Relaxed structures: Fd-3m HfMo2(100) on Fm-3m Al(100)

5 cells of HfMo2(100) on 18 of Al(100), with [031] along [001]; the film is strained by +0.2% and +0.2% in the plane and −0.2% along its normal. The learned potential PET-MAD placed the film on the substrate, for up to three pairs of terminations. DFT then relaxed up to 6 Å on each side of the interface, with the rest of the substrate held and the rest of the film rigid, and the same atoms of each slab alone.

The interface (108 Al, 35 Hf and 70 Mo atoms), relaxed in r2SCAN+rVV10:
213
Lattice="8.4381 8.4381 0 -8.4381 8.4381 0 0 0 38.4" pbc="T T F"
Al 1.404 1.403 7.124
Al -1.409 4.216 7.124
Al 1.404 4.216 7.124
Al 4.217 4.216 7.124
Al -4.221 7.028 7.124
Al -1.409 7.028 7.124
Al 1.404 7.028 7.124
Al 4.217 7.028 7.124
Al 7.029 7.028 7.124
Al -4.221 9.841 7.124
Al -1.409 9.841 7.124
Al 1.404 9.841 7.124
Al 4.217 9.841 7.124
Al 7.029 9.841 7.124
Al -1.409 12.654 7.124
Al 1.404 12.654 7.124
Al 4.217 12.654 7.124
Al 1.404 15.466 7.124
Al -0.002 2.811 9.153
Al 2.81 2.811 9.153
Al -2.815 5.624 9.153
Al -0.003 5.624 9.153
Al 2.81 5.624 9.153
Al 5.623 5.624 9.153
Al -5.628 8.436 9.153
Al -2.815 8.436 9.153
Al -0.002 8.436 9.153
Al 2.81 8.436 9.153
Al 5.623 8.436 9.153
Al 8.435 8.436 9.153
Al -2.815 11.249 9.153
Al -0.002 11.249 9.153
Al 2.81 11.249 9.153
Al 5.623 11.249 9.153
Al -0.002 14.062 9.153
Al 2.81 14.062 9.153
Al -1.407 1.406 11.167
Al 1.406 1.406 11.167
Al -4.219 4.219 11.167
Al -1.407 4.219 11.167
Al 1.406 4.219 11.167
Al 4.219 4.219 11.167
Al -7.032 7.032 11.167
Al -4.219 7.032 11.167
Al -1.407 7.032 11.167
Al 1.406 7.032 11.167
Al 4.219 7.031 11.167
Al 7.031 7.032 11.167
Al -4.219 9.844 11.167
Al -1.407 9.844 11.167
Al 1.406 9.844 11.167
Al 4.219 9.844 11.167
Al -1.407 12.657 11.167
Al 1.406 12.657 11.167
Al -5.603 5.645 13.139
Al 2.808 5.627 13.117
Al 5.618 5.636 13.107
Al -5.616 8.426 13.132
Al 5.613 8.441 13.137
Al -2.775 8.451 13.121
Al -5.618 11.241 13.102
Al -2.764 11.207 13.145
Al -0.004 14.056 13.134
Al 0.001 16.867 13.11
Al -0.06 2.858 13.153
Al -2.771 5.644 13.184
Al -0.031 5.624 13.172
Al -0.016 8.421 13.218
Al 2.783 8.412 13.152
Al 0.009 11.21 13.169
Al 2.803 11.242 13.165
Al 5.591 11.273 13.174
Al 1.319 1.446 15.017
Al -4.157 12.638 15.013
Al 1.473 4.165 15.123
Al -6.968 6.974 15.14
Al 1.313 6.951 15.135
Al -3.923 7.169 15.127
Al 4.108 9.817 15.095
Al 6.959 9.827 15.129
Al -4.296 9.928 15.135
Al -1.417 12.624 15.127
Al 1.412 12.643 15.075
Al -1.391 15.441 15.106
Al -4.206 4.376 15.208
Al 4.22 7.065 15.18
Al 1.36 9.719 15.315
Al -1.416 4.356 15.377
Al -1.477 9.555 15.42
Al -1.582 7.019 16.921
Al 5.377 10.982 17.038
Al 0.004 11.459 17.045
Al 3.297 5.409 17.088
Al -6.573 8.602 17.174
Al -3.026 11.533 17.335
Al -0.146 2.387 17.397
Al 0.462 5.037 17.393
Al 2.821 12.277 17.391
Al -2.169 14.18 17.391
Al -4.694 6.35 17.514
Al 7.361 8.185 17.46
Al -3.674 8.953 17.476
Al 1.484 7.866 17.62
Al 2.607 2.713 18.847
Al -2.417 4.526 18.801
Al 4.253 7.746 18.809
Al -0.805 9.391 18.819
Al 0.915 14.564 18.79
Mo 4.724 4.795 19.302
Mo -0.315 6.603 19.305
Mo -2.905 7.301 19.325
Mo 6.399 9.933 19.274
Mo 3.782 10.671 19.282
Mo 1.359 11.449 19.345
Mo -1.246 12.374 19.258
Mo 0.452 0.655 19.36
Mo 2.119 5.762 19.358
Mo -5.357 8.159 19.392
Hf 0.069 3.601 20.25
Hf 6.814 6.929 20.226
Hf -5.022 5.176 20.257
Hf -3.317 10.291 20.262
Hf 1.752 8.623 20.388
Mo -2.901 3.116 21.186
Mo 3.021 3.997 21.226
Mo -2.05 5.667 21.236
Mo 3.868 6.497 21.243
Mo -7.111 7.345 21.227
Mo 4.718 9.033 21.21
Mo -6.275 9.881 21.242
Mo -0.382 10.726 21.23
Mo 0.465 13.235 21.18
Mo -1.22 8.183 21.253
Hf -0.788 1.032 22.119
Hf -4.165 7.752 22.142
Hf 2.592 11.14 22.138
Hf -2.469 12.833 22.112
Hf 0.9 6.087 22.151
Mo 1.314 3.137 23.078
Mo -1.202 3.973 23.074
Mo -3.754 4.803 23.075
Mo 5.564 7.348 23.071
Mo 3.019 8.197 23.099
Mo 0.483 9.039 23.107
Mo -2.068 9.887 23.084
Mo -4.578 10.722 23.08
Mo 2.167 14.084 23.073
Mo -0.37 14.938 23.066
Hf 3.438 5.238 24.023
Hf -1.635 6.922 24.028
Hf -6.696 8.611 24.02
Hf 5.128 10.302 24.012
Hf 0.054 11.996 24.011
Mo -0.364 2.284 24.957
Mo 0.479 4.815 24.957
Mo -4.584 6.503 24.957
Mo 1.323 7.347 24.957
Mo 7.23 8.191 24.957
Mo -3.74 9.035 24.957
Mo 2.167 9.878 24.957
Mo -2.896 11.566 24.957
Mo 3.011 12.41 24.957
Mo -2.052 14.098 24.957
Hf 2.59 2.707 25.898
Hf -2.473 4.394 25.898
Hf 4.277 7.77 25.898
Hf -0.786 9.457 25.898
Hf 0.902 14.52 25.898
Mo 0.479 0.596 26.83
Mo 4.702 4.813 26.831
Mo 2.166 5.659 26.83
Mo -0.361 6.501 26.831
Mo -2.897 7.347 26.83
Mo -5.424 8.188 26.831
Mo 6.39 9.876 26.831
Mo 3.854 10.722 26.83
Mo 1.327 11.564 26.831
Mo -1.209 12.41 26.83
Hf 0.058 3.555 27.77
Hf -5.005 5.243 27.77
Hf 6.809 6.931 27.77
Hf 1.746 8.618 27.77
Hf -3.317 10.306 27.77
Mo -2.892 3.13 28.678
Mo 3.014 3.979 28.69
Mo -2.048 5.666 28.69
Mo 3.858 6.505 28.678
Mo -7.111 7.354 28.69
Mo -1.205 8.193 28.678
Mo 4.702 9.041 28.69
Mo -6.267 9.881 28.678
Mo -0.361 10.729 28.69
Mo 0.483 13.256 28.678
Hf -0.78 1.031 29.601
Hf 0.907 6.094 29.601
Hf -4.156 7.782 29.601
Hf 2.595 11.157 29.601
Hf -2.468 12.845 29.601
Mo 1.264 3.154 30.522
Mo -1.132 3.955 30.526
Mo -3.799 4.842 30.522
Mo 5.619 7.331 30.526
Mo 2.951 8.217 30.522
Mo 0.556 9.018 30.526
Mo -2.112 9.905 30.522
Mo -4.507 10.706 30.526
Mo 2.244 14.081 30.526
Mo -0.424 14.967 30.522
Hf 3.448 5.286 31.266
Hf -1.615 6.974 31.266
Hf -6.678 8.661 31.266
Hf 5.136 10.349 31.266
Hf 0.073 12.036 31.266

The strained slab of Fd-3m HfMo2(100) alone (35 Hf and 70 Mo atoms), relaxed in r2SCAN+rVV10:
105
Lattice="8.4381 8.4381 0 -8.4381 8.4381 0 0 0 25.6" pbc="T T F"
Mo 0.251 0.638 6.947
Mo 1.95 5.73 6.934
Mo -0.145 6.412 6.948
Mo -3.129 7.407 6.94
Mo -5.215 8.122 6.944
Mo 6.606 9.817 6.946
Mo 3.62 10.81 6.94
Mo 1.514 11.476 6.948
Mo -1.434 12.464 6.941
Mo -3.53 13.188 6.958
Hf 0.057 3.538 7.796
Hf -5.023 5.234 7.796
Hf 6.795 6.922 7.797
Hf 1.74 8.605 7.797
Hf -3.326 10.291 7.796
Mo -2.904 3.134 8.651
Mo 2.999 3.947 8.662
Mo -2.066 5.632 8.654
Mo 3.848 6.513 8.661
Mo -7.13 7.33 8.665
Mo -1.216 8.19 8.656
Mo 4.688 9.021 8.657
Mo -6.274 9.883 8.666
Mo -0.379 10.697 8.661
Mo 0.468 13.263 8.661
Hf -0.799 1.013 9.668
Hf 0.891 6.073 9.666
Hf -4.168 7.759 9.668
Hf 2.577 11.138 9.666
Hf -2.486 12.825 9.669
Mo 1.308 3.12 10.559
Mo -1.216 3.964 10.557
Mo -3.753 4.808 10.556
Mo 5.535 7.341 10.559
Mo 2.997 8.185 10.558
Mo 0.473 9.025 10.558
Mo -2.064 9.868 10.557
Mo -4.587 10.713 10.561
Mo 2.16 14.09 10.558
Mo -0.381 14.935 10.56
Hf 3.423 5.231 11.512
Hf -1.64 6.916 11.509
Hf -6.702 8.605 11.511
Hf 5.11 10.294 11.508
Hf 0.048 11.98 11.511
Mo -0.374 2.277 12.441
Mo 0.47 4.808 12.442
Mo -4.593 6.496 12.442
Mo 1.314 7.34 12.441
Mo 7.22 8.184 12.442
Mo -3.749 9.028 12.441
Mo 2.157 9.871 12.442
Mo -2.906 11.559 12.442
Mo 3.001 12.403 12.441
Mo -2.062 14.091 12.441
Hf 2.58 2.7 13.382
Hf -2.483 4.388 13.382
Hf 4.268 7.763 13.382
Hf -0.795 9.45 13.382
Hf 0.892 14.513 13.382
Mo 0.469 0.589 14.314
Mo 4.692 4.806 14.316
Mo 2.157 5.652 14.314
Mo -0.37 6.494 14.316
Mo -2.906 7.34 14.314
Mo -5.433 8.181 14.316
Mo 6.38 9.869 14.316
Mo 3.844 10.715 14.314
Mo 1.317 11.557 14.316
Mo -1.219 12.403 14.314
Hf 0.049 3.548 15.254
Hf -5.014 5.236 15.254
Hf 6.799 6.924 15.254
Hf 1.736 8.611 15.254
Hf -3.326 10.299 15.254
Mo -2.902 3.123 16.163
Mo 3.005 3.972 16.174
Mo -2.058 5.659 16.174
Mo 3.849 6.498 16.163
Mo -7.121 7.347 16.174
Mo -1.214 8.186 16.163
Mo 4.692 9.034 16.174
Mo -6.277 9.874 16.163
Mo -0.37 10.722 16.174
Mo 0.473 13.249 16.163
Hf -0.79 1.024 17.085
Hf 0.898 6.087 17.085
Hf -4.165 7.775 17.085
Hf 2.585 11.15 17.085
Hf -2.478 12.838 17.085
Mo 1.254 3.147 18.007
Mo -1.141 3.948 18.011
Mo -3.809 4.835 18.007
Mo 5.609 7.324 18.011
Mo 2.942 8.21 18.007
Mo 0.547 9.011 18.011
Mo -2.121 9.898 18.007
Mo -4.516 10.699 18.011
Mo 2.234 14.074 18.011
Mo -0.434 14.96 18.007
Hf 3.438 5.279 18.751
Hf -1.624 6.967 18.751
Hf -6.687 8.654 18.751
Hf 5.126 10.342 18.751
Hf 0.063 12.029 18.751

The interface (108 Al, 35 Hf and 70 Mo atoms), relaxed in r2SCAN+rVV10:
213
Lattice="8.4381 8.4381 0 -8.4381 8.4381 0 0 0 38.4" pbc="T T F"
Al 1.404 1.403 7.35
Al -1.409 4.216 7.35
Al 1.404 4.216 7.35
Al 4.217 4.216 7.35
Al -4.221 7.028 7.35
Al -1.409 7.028 7.35
Al 1.404 7.028 7.35
Al 4.217 7.028 7.35
Al 7.029 7.028 7.35
Al -4.221 9.841 7.35
Al -1.409 9.841 7.35
Al 1.404 9.841 7.35
Al 4.217 9.841 7.35
Al 7.029 9.841 7.35
Al -1.409 12.654 7.35
Al 1.404 12.654 7.35
Al 4.217 12.654 7.35
Al 1.404 15.466 7.35
Al -0.002 2.811 9.379
Al 2.81 2.811 9.379
Al -2.815 5.624 9.379
Al -0.003 5.624 9.379
Al 2.81 5.624 9.379
Al 5.623 5.624 9.379
Al -5.628 8.436 9.379
Al -2.815 8.436 9.379
Al -0.002 8.436 9.379
Al 2.81 8.436 9.379
Al 5.623 8.436 9.379
Al 8.435 8.436 9.379
Al -2.815 11.249 9.379
Al -0.002 11.249 9.379
Al 2.81 11.249 9.379
Al 5.623 11.249 9.379
Al -0.002 14.062 9.379
Al 2.81 14.062 9.379
Al -1.407 1.406 11.393
Al 1.406 1.406 11.393
Al -4.219 4.219 11.393
Al -1.407 4.219 11.393
Al 1.406 4.219 11.393
Al 4.219 4.219 11.393
Al -7.032 7.032 11.393
Al -4.219 7.032 11.393
Al -1.407 7.032 11.393
Al 1.406 7.032 11.393
Al 4.219 7.031 11.393
Al 7.031 7.032 11.393
Al -4.219 9.844 11.393
Al -1.407 9.844 11.393
Al 1.406 9.844 11.393
Al 4.219 9.844 11.393
Al -1.407 12.657 11.393
Al 1.406 12.657 11.393
Al 0.007 0.005 13.32
Al 0.03 2.786 13.338
Al -2.852 5.606 13.332
Al -0.003 5.63 13.348
Al 2.796 8.438 13.272
Al 5.673 8.471 13.314
Al -2.818 11.225 13.299
Al 2.773 14.051 13.313
Al 2.871 5.536 13.358
Al -2.876 8.411 13.448
Al -5.637 8.481 13.445
Al -0.078 8.454 13.431
Al 5.61 11.24 13.351
Al 2.76 11.268 13.352
Al -2.767 14.036 13.4
Al -0.043 14.001 13.397
Al -5.622 11.23 13.481
Al -0.03 11.248 13.478
Al 1.505 6.989 15.093
Al 1.318 15.41 15.141
Al 4.365 7.139 15.19
Al -1.237 1.353 15.305
Al -1.354 4.199 15.251
Al 4.07 9.769 15.254
Al 4.096 12.696 15.258
Al -4.468 6.973 15.439
Al 1.414 9.877 15.407
Al -1.674 9.958 15.438
Al 1.33 4.063 15.494
Al -1.847 6.816 15.505
Al 7.059 7.099 15.461
Al -3.845 12.487 15.45
Al -4.385 9.771 15.66
Al -1.117 12.781 15.795
Al -7.072 9.698 16.115
Al 1.563 12.582 16.169
Al 3.012 5.726 16.721
Al -0.086 8.09 16.692
Al 5.552 11.159 16.747
Al 3.142 3.257 17.669
Al 4.865 8.464 17.655
Al -0.25 10.447 17.68
Al 1.504 15.189 17.66
Al -1.906 5.062 17.763
Al 7.777 8.911 18.049
Al 0.148 2.939 18.107
Al -3.95 7.213 18.119
Al -3.113 9.654 18.126
Al 2.761 10.561 18.066
Al 3.611 13.011 18.12
Al -1.505 14.711 18.092
Al 0.931 5.554 18.246
Al -2.404 12.304 18.154
Al 1.993 7.896 18.256
Hf -6.145 9.284 19.047
Hf 0.658 12.719 19.071
Hf -1.057 7.609 19.227
Hf 3.986 5.894 19.269
Hf 5.686 10.964 19.366
Mo 1.861 3.77 20.043
Mo -5.671 6.332 19.982
Mo 6.148 7.996 19.998
Mo 3.541 8.89 20.046
Mo 1.066 9.723 20.019
Mo -1.517 10.584 20.027
Mo -4 11.363 20.014
Mo 0.165 15.635 19.96
Mo -0.609 4.611 20.082
Mo -3.22 5.51 20.051
Hf -0.198 1.66 20.945
Hf -3.61 8.448 20.925
Hf -1.893 13.506 20.938
Hf 1.465 6.745 21.012
Hf 3.131 11.828 20.953
Mo -2.328 3.801 21.93
Mo 3.579 4.628 21.91
Mo -1.492 6.344 21.904
Mo 4.425 7.163 21.901
Mo -6.548 8.011 21.861
Mo -0.641 8.876 21.894
Mo 5.259 9.687 21.918
Mo -5.709 10.522 21.874
Mo 0.205 11.417 21.872
Mo 1.049 13.937 21.863
Hf 0.627 4.206 22.838
Hf -4.451 5.913 22.82
Hf 7.382 7.585 22.81
Hf 2.307 9.287 22.827
Hf -2.75 10.97 22.816
Mo -4.856 8.859 23.75
Mo 1.046 1.254 23.756
Mo -1.478 2.097 23.77
Mo 5.277 5.477 23.765
Mo 2.732 6.327 23.773
Mo 0.2 7.174 23.77
Mo -2.341 8.021 23.762
Mo 4.409 11.392 23.768
Mo 1.887 12.238 23.754
Mo -0.642 13.083 23.754
Hf 3.154 3.373 24.699
Hf -1.909 5.061 24.699
Hf 4.842 8.436 24.699
Hf -0.221 10.124 24.699
Hf 1.467 15.187 24.699
Mo 0.201 2.95 25.639
Mo 1.044 5.482 25.638
Mo -4.018 7.169 25.638
Mo 1.888 8.013 25.639
Mo 7.795 8.857 25.638
Mo -3.175 9.7 25.639
Mo 2.732 10.545 25.638
Mo -2.331 12.232 25.638
Mo 3.576 13.076 25.639
Mo -1.487 14.763 25.639
Hf 3.999 5.907 26.573
Hf -1.064 7.595 26.573
Hf -6.127 9.283 26.573
Hf 5.686 10.97 26.573
Hf 0.624 12.658 26.573
Mo 1.888 3.796 27.518
Mo -0.641 4.64 27.52
Mo -3.175 5.484 27.518
Mo -5.704 6.327 27.52
Mo 6.11 8.015 27.52
Mo 3.575 8.859 27.518
Mo 1.047 9.702 27.52
Mo -1.488 10.547 27.518
Mo -4.016 11.39 27.52
Mo 0.2 15.61 27.518
Hf -0.221 1.69 28.413
Hf 1.467 6.753 28.413
Hf -3.596 8.441 28.413
Hf 3.154 11.816 28.413
Hf -1.909 13.503 28.413
Mo -2.33 3.802 29.394
Mo 3.576 4.633 29.394
Mo -1.487 6.321 29.394
Mo 4.421 7.177 29.394
Mo -6.55 8.008 29.394
Mo -0.642 8.865 29.394
Mo 5.264 9.696 29.394
Mo -5.705 10.552 29.394
Mo 0.201 11.383 29.394
Mo 1.046 13.928 29.394
Hf 0.623 4.228 30.251
Hf -4.44 5.916 30.251
Hf 7.374 7.604 30.251
Hf 2.311 9.291 30.251
Hf -2.752 10.979 30.251
Mo 0.875 1.33 31.107
Mo -1.313 2.059 31.117
Mo 2.562 6.393 31.107
Mo 0.374 7.122 31.117
Mo -2.5 8.081 31.107
Mo -4.688 8.809 31.117
Mo 4.25 11.456 31.107
Mo 2.062 12.184 31.117
Mo -0.813 13.143 31.107
Mo -3.001 13.872 31.117

The strained slab of Fd-3m HfMo2(100) alone (35 Hf and 70 Mo atoms), relaxed in r2SCAN+rVV10:
105
Lattice="8.4381 8.4381 0 -8.4381 8.4381 0 0 0 25.6" pbc="T T F"
Hf 3.963 5.848 6.915
Hf -1.093 7.532 6.915
Hf -6.141 9.263 6.917
Hf 5.649 10.909 6.913
Hf 0.61 12.639 6.916
Mo -3.293 5.448 7.649
Mo 1.107 9.645 7.634
Mo -1.565 10.515 7.647
Mo 1.761 3.773 7.667
Mo -0.595 4.568 7.653
Mo -5.629 6.274 7.658
Mo 6.156 7.939 7.667
Mo 3.43 8.834 7.651
Mo -3.936 11.322 7.67
Mo 0.088 15.593 7.662
Hf -0.252 1.642 8.597
Hf 1.434 6.707 8.601
Hf -3.614 8.392 8.598
Hf 3.127 11.765 8.601
Hf -1.932 13.453 8.595
Mo -2.357 3.754 9.463
Mo 3.549 4.589 9.458
Mo -1.518 6.275 9.466
Mo 4.392 7.133 9.459
Mo -6.574 7.968 9.458
Mo -0.665 8.815 9.468
Mo 5.23 9.652 9.461
Mo -5.727 10.51 9.459
Mo 0.176 11.341 9.466
Mo 1.022 13.886 9.461
Hf 0.593 4.172 10.419
Hf -4.464 5.86 10.417
Hf 7.346 7.548 10.418
Hf 2.281 9.236 10.415
Hf -2.773 10.922 10.417
Mo 1.023 1.216 11.351
Mo -1.516 2.066 11.354
Mo 5.233 5.441 11.352
Mo 2.71 6.279 11.351
Mo 0.172 7.129 11.354
Mo -2.354 7.967 11.355
Mo -4.892 8.817 11.352
Mo 4.397 11.342 11.353
Mo 1.859 12.192 11.352
Mo -0.665 13.031 11.353
Hf 3.128 3.33 12.284
Hf -1.934 5.017 12.284
Hf 4.816 8.393 12.284
Hf -0.247 10.08 12.284
Hf 1.441 15.143 12.284
Mo 0.174 2.906 13.224
Mo 1.018 5.438 13.223
Mo -4.044 7.126 13.223
Mo 1.862 7.969 13.224
Mo 7.769 8.813 13.223
Mo -3.201 9.657 13.224
Mo 2.706 10.501 13.223
Mo -2.357 12.189 13.223
Mo 3.55 13.032 13.224
Mo -1.513 14.72 13.224
Hf 3.973 5.864 14.158
Hf -1.09 7.551 14.158
Hf -6.153 9.239 14.158
Hf 5.66 10.927 14.158
Hf 0.598 12.614 14.158
Mo 1.862 3.753 15.103
Mo -0.667 4.596 15.104
Mo -3.201 5.44 15.103
Mo -5.73 6.284 15.104
Mo 6.084 7.971 15.104
Mo 3.549 8.816 15.103
Mo 1.021 9.659 15.104
Mo -1.513 10.503 15.103
Mo -4.042 11.347 15.104
Mo 0.174 15.566 15.103
Hf -0.247 1.647 15.997
Hf 1.441 6.709 15.997
Hf -3.622 8.397 15.997
Hf 3.128 11.772 15.997
Hf -1.935 13.46 15.997
Mo -2.356 3.758 16.978
Mo 3.55 4.59 16.979
Mo -1.513 6.277 16.979
Mo 4.395 7.134 16.978
Mo -6.576 7.965 16.979
Mo -0.668 8.821 16.978
Mo 5.238 9.652 16.979
Mo -5.731 10.509 16.978
Mo 0.175 11.34 16.979
Mo 1.02 13.884 16.978
Hf 0.597 4.185 17.836
Hf -4.466 5.872 17.836
Hf 7.348 7.56 17.836
Hf 2.285 9.248 17.836
Hf -2.778 10.935 17.836
Mo 0.849 1.287 18.692
Mo -1.339 2.015 18.702
Mo 2.536 6.349 18.692
Mo 0.348 7.078 18.702
Mo -2.526 8.037 18.692
Mo -4.714 8.766 18.702
Mo 4.224 11.412 18.692
Mo 2.036 12.141 18.702
Mo -0.839 13.1 18.692
Mo -3.027 13.829 18.702

The interface (108 Al, 35 Hf and 70 Mo atoms), relaxed in r2SCAN+rVV10:
213
Lattice="8.4381 8.4381 0 -8.4381 8.4381 0 0 0 38.4" pbc="T T F"
Al 1.404 1.403 7.125
Al -1.409 4.216 7.125
Al 1.404 4.216 7.125
Al 4.217 4.216 7.125
Al -4.221 7.028 7.125
Al -1.409 7.028 7.125
Al 1.404 7.028 7.125
Al 4.217 7.028 7.125
Al 7.029 7.028 7.125
Al -4.221 9.841 7.125
Al -1.409 9.841 7.125
Al 1.404 9.841 7.125
Al 4.217 9.841 7.125
Al 7.029 9.841 7.125
Al -1.409 12.654 7.125
Al 1.404 12.654 7.125
Al 4.217 12.654 7.125
Al 1.404 15.466 7.125
Al -0.002 2.811 9.154
Al 2.81 2.811 9.154
Al -2.815 5.624 9.154
Al -0.003 5.624 9.154
Al 2.81 5.624 9.154
Al 5.623 5.624 9.154
Al -5.628 8.436 9.154
Al -2.815 8.436 9.154
Al -0.002 8.436 9.154
Al 2.81 8.436 9.154
Al 5.623 8.436 9.154
Al 8.435 8.436 9.154
Al -2.815 11.249 9.154
Al -0.002 11.249 9.154
Al 2.81 11.249 9.154
Al 5.623 11.249 9.154
Al -0.002 14.062 9.154
Al 2.81 14.062 9.154
Al -1.407 1.406 11.168
Al 1.406 1.406 11.168
Al -4.219 4.219 11.168
Al -1.407 4.219 11.168
Al 1.406 4.219 11.168
Al 4.219 4.219 11.168
Al -7.032 7.032 11.168
Al -4.219 7.032 11.168
Al -1.407 7.032 11.168
Al 1.406 7.032 11.168
Al 4.219 7.031 11.168
Al 7.031 7.032 11.168
Al -4.219 9.844 11.168
Al -1.407 9.844 11.168
Al 1.406 9.844 11.168
Al 4.219 9.844 11.168
Al -1.407 12.657 11.168
Al 1.406 12.657 11.168
Al -0.008 0.037 13.142
Al -2.815 5.624 13.075
Al 2.878 5.634 13.149
Al -5.62 8.385 13.122
Al -2.868 8.483 13.115
Al 5.551 8.474 13.092
Al -5.563 11.172 13.096
Al 0.021 11.228 13.14
Al 2.775 14.042 13.12
Al -0.039 14.076 13.117
Al -2.767 2.821 13.171
Al 0.039 2.835 13.154
Al 5.628 5.673 13.2
Al -0.015 8.386 13.192
Al 2.837 11.174 13.21
Al -2.836 11.302 13.164
Al 0.04 5.603 13.354
Al 2.749 8.371 13.39
Al 1.815 4.136 15.049
Al -4.114 4.278 15.005
Al -1.528 9.854 15.025
Al -1.661 6.988 15.052
Al 6.829 7.333 15.085
Al -6.866 9.723 15.073
Al -1.308 12.537 15.135
Al 1.386 12.705 15.08
Al -1.288 1.568 15.162
Al -4.407 7.009 15.191
Al 1.177 15.497 15.184
Al 4.388 9.616 15.3
Al 1.294 9.828 15.319
Al 4.466 4.518 15.445
Al 0.095 5.547 16.374
Al 2.172 7.456 16.629
Al 4.663 6.965 16.685
Al -2.231 3.642 16.827
Al -5.206 10.909 16.819
Al 2.921 11.309 16.808
Al 0.447 2.737 16.873
Al -0.358 8.419 16.894
Al -3.015 8.579 16.922
Al -1.08 14.248 17.04
Al -2.556 11.338 17.37
Al 1.528 14.223 17.427
Al -5.546 8.188 17.488
Al -4.405 5.465 17.552
Al 0.078 11.609 17.743
Al -8.129 8.213 17.84
Al 2.379 4.791 18.049
Al -2.013 6.308 18.058
Al 4.384 9.561 18.095
Mo 1.493 9.426 18.434
Mo 6.305 7.686 18.615
Al -1.302 1.843 18.729
Mo -0.376 4.316 18.709
Al -3.061 13.694 18.721
Al 0.613 6.898 18.805
Mo -4.098 9.848 18.901
Mo 2.361 12.374 18.985
Hf 1.668 2.096 19.495
Hf 3.402 7.216 19.532
Hf -1.555 8.876 19.523
Hf -3.268 3.843 19.637
Hf -0.119 13.942 19.68
Mo -6.247 7.543 20.109
Mo -3.866 6.824 20.176
Mo -2.163 11.707 20.271
Mo 3.811 4.056 20.4
Mo 2.972 10.209 20.444
Mo 0.448 11.016 20.446
Mo 1.302 5.05 20.533
Mo 8.033 8.426 20.475
Mo 5.484 9.307 20.531
Mo -1.234 5.979 20.555
Hf -0.819 2.935 21.43
Hf 5.873 6.303 21.404
Hf 0.892 8.053 21.416
Hf -4.227 9.621 21.484
Hf 2.534 13.147 21.512
Mo 2.121 3.313 22.33
Mo -2.957 5.096 22.323
Mo 2.969 5.87 22.302
Mo -2.115 7.588 22.285
Mo 3.784 8.422 22.332
Mo -7.17 9.219 22.257
Mo -1.25 10.108 22.299
Mo -0.462 12.634 22.312
Mo 0.431 15.174 22.315
Mo 4.661 10.98 22.355
Hf -5.072 7.157 23.218
Hf -3.38 12.186 23.22
Hf 0.01 5.474 23.286
Hf 6.757 8.829 23.275
Hf 1.683 10.555 23.265
Mo 0.431 2.501 24.194
Mo -2.096 3.349 24.218
Mo 4.635 6.711 24.197
Mo 2.116 7.572 24.187
Mo -0.409 8.427 24.21
Mo -2.947 9.245 24.168
Mo -5.491 10.075 24.188
Mo 3.809 12.646 24.195
Mo 1.259 13.494 24.213
Mo -1.282 14.303 24.19
Hf 2.536 4.613 25.134
Hf -2.527 6.301 25.134
Hf -7.59 7.988 25.134
Hf 4.223 9.676 25.134
Hf -0.839 11.364 25.134
Mo -1.262 1.659 26.073
Mo -0.418 4.19 26.074
Mo -5.481 5.877 26.074
Mo 0.426 6.721 26.073
Mo 6.332 7.565 26.074
Mo -4.637 8.409 26.073
Mo 1.27 9.253 26.074
Mo -3.793 10.94 26.074
Mo 2.114 11.784 26.073
Mo -2.949 13.472 26.073
Hf 1.701 2.081 27.003
Hf -3.362 3.768 27.003
Hf 3.389 7.143 27.003
Hf -1.674 8.831 27.003
Hf 0.014 13.894 27.003
Mo 1.275 5.034 27.908
Mo -3.788 6.721 27.908
Mo 8.025 8.409 27.908
Mo 2.963 10.097 27.908
Mo -2.1 11.784 27.908
Mo 3.8 4.189 27.972
Mo -1.263 5.877 27.972
Mo -6.326 7.564 27.972
Mo 5.487 9.252 27.972
Mo 0.424 10.94 27.972
Hf -0.837 2.925 28.865
Hf 5.914 6.3 28.865
Hf 0.851 7.988 28.865
Hf -4.212 9.675 28.865
Hf 2.538 13.051 28.865
Mo 2.097 3.344 29.834
Mo -2.966 5.031 29.834
Mo 2.951 5.888 29.835
Mo -2.112 7.575 29.835
Mo 3.785 8.407 29.834
Mo -7.175 9.263 29.835
Mo -1.278 10.094 29.834
Mo 4.639 10.95 29.835
Mo -0.424 12.638 29.835
Mo 0.409 15.157 29.834
Hf 0.056 5.438 30.576
Hf -5.007 7.126 30.576
Hf 6.807 8.813 30.576
Hf 1.744 10.501 30.576
Hf -3.319 12.189 30.576
Mo 0.435 2.498 31.341
Mo 2.123 7.561 31.341
Mo -2.94 9.248 31.341
Mo 3.811 12.623 31.341
Mo -1.252 14.311 31.341
